Relaxed structures from a DFT study of the reaction Si2Cl6(g) → SiCl3* + SiCl3* (dissociative adsorption; the two halves go to the two atoms of one dimer) at whichever two nearby dimer atoms give the lowest path (bare Si and bare Si) on clean Si(001)-2×1

They can include metastable forms and reference structures, such as a clean host or a free molecule. Learned potentials proposed many of the starting structures, and made any amorphous part.

A slab (Cl6H32Si114), relaxed in r2SCAN+rVV10 with the first 64 atoms held:
152
Lattice="15.3748 0 0 0 15.3748 0 0 0 25" pbc="T T F"
H 1.922 0.789 6
H 5.766 0.789 6
H 9.609 0.789 6
H 13.453 0.789 6
H 1.922 3.055 6
H 5.766 3.055 6
H 9.609 3.055 6
H 13.453 3.055 6
H 1.922 4.633 6
H 5.766 4.633 6
H 9.609 4.633 6
H 13.453 4.633 6
H 1.922 6.899 6
H 5.766 6.899 6
H 9.609 6.899 6
H 13.453 6.899 6
H 1.922 8.476 6
H 5.766 8.476 6
H 9.609 8.476 6
H 13.453 8.476 6
H 1.922 10.742 6
H 5.766 10.742 6
H 9.609 10.742 6
H 13.453 10.742 6
H 1.922 12.32 6
H 5.766 12.32 6
H 9.609 12.32 6
H 13.453 12.32 6
H 1.922 14.586 6
H 5.766 14.586 6
H 9.609 14.586 6
H 13.453 14.586 6
Si 1.922 1.922 6.968
Si 5.766 1.922 6.968
Si 9.609 1.922 6.968
Si 13.453 1.922 6.968
Si 1.922 5.766 6.968
Si 5.766 5.766 6.968
Si 9.609 5.766 6.968
Si 13.453 5.766 6.968
Si 1.922 9.609 6.968
Si 5.766 9.609 6.968
Si 9.609 9.609 6.968
Si 13.453 9.609 6.968
Si 1.922 13.453 6.968
Si 5.766 13.453 6.968
Si 9.609 13.453 6.968
Si 13.453 13.453 6.968
Si 0 1.922 8.327
Si 3.844 1.922 8.327
Si 7.687 1.922 8.327
Si 11.531 1.922 8.327
Si 0 5.766 8.327
Si 3.844 5.766 8.327
Si 7.687 5.766 8.327
Si 11.531 5.766 8.327
Si 0 9.609 8.327
Si 3.844 9.609 8.327
Si 7.687 9.609 8.327
Si 11.531 9.609 8.327
Si 0 13.453 8.327
Si 3.844 13.453 8.327
Si 7.687 13.453 8.327
Si 11.531 13.453 8.327
Si 3.86 0 9.688
Si 7.621 0.001 9.683
Si 11.544 0 9.687
Si 15.311 0 9.682
Si 3.907 3.841 9.678
Si 7.678 3.843 9.688
Si 11.592 3.845 9.688
Si 15.352 3.842 9.683
Si 3.858 7.687 9.684
Si 7.631 7.687 9.678
Si 11.561 7.688 9.679
Si 15.312 7.688 9.682
Si 3.901 11.533 9.68
Si 7.669 11.534 9.683
Si 11.589 11.53 9.689
Si 15.355 11.531 9.686
Si 9.574 0.004 10.943
Si 1.949 3.832 10.929
Si 1.89 7.685 10.942
Si 9.592 7.686 10.926
Si 1.95 11.526 10.941
Si 1.889 15.37 10.942
Si 9.641 3.851 10.96
Si 9.629 11.536 10.951
Si 5.738 0.002 11.147
Si 13.424 -0.001 11.141
Si 5.796 3.833 11.132
Si 13.478 3.849 11.149
Si 5.743 7.687 11.13
Si 13.431 7.688 11.147
Si 5.79 11.545 11.132
Si 13.48 11.526 11.147
Si 1.924 5.75 12.249
Si 9.634 9.602 12.246
Si 1.923 1.918 12.267
Si 9.613 1.921 12.279
Si 9.658 5.784 12.269
Si 1.922 9.607 12.274
Si 1.921 13.448 12.268
Si 9.604 13.461 12.278
Si 13.457 1.921 12.549
Si 5.757 5.758 12.526
Si 5.747 9.618 12.524
Si 13.458 13.452 12.548
Si 5.767 1.922 12.562
Si 13.453 5.77 12.563
Si 13.454 9.607 12.563
Si 5.763 13.457 12.56
Si 7.802 5.795 13.745
Si 7.788 9.591 13.739
Si 0.107 1.806 13.803
Si 7.799 1.807 13.82
Si 3.733 2.03 13.81
Si 11.435 2.028 13.809
Si 3.735 5.639 13.77
Si 11.422 5.712 13.824
Si 0.119 5.862 13.793
Si 0.112 9.487 13.818
Si 3.742 9.728 13.8
Si 11.4 9.686 13.777
Si 3.731 13.345 13.808
Si 11.43 13.363 13.8
Si 0.109 13.548 13.805
Si 7.789 13.582 13.821
Si 2.84 0 14.539
Si 0.993 3.834 14.533
Si 8.732 3.812 14.55
Si 2.887 7.679 14.497
Si 0.992 11.518 14.548
Si 8.714 11.576 14.542
Si 10.55 0.007 14.555
Si 8.464 7.699 14.978
Si 10.872 7.716 14.977
Si 10.941 3.856 15.249
Si 0.685 7.664 15.245
Si 10.926 11.527 15.218
Si 8.323 0.007 15.282
Si 3.217 3.85 15.263
Si 3.22 11.53 15.273
Si 0.616 15.367 15.266
Cl 5.458 6.785 16.668
Si 7.335 7.569 17.013
Cl 13.446 9.206 16.97
Si 11.767 8.032 17.121
Cl 7.033 9.385 17.898
Cl 12.316 6.282 18.019
Cl 8.256 6.268 18.291
Cl 10.504 9.046 18.368
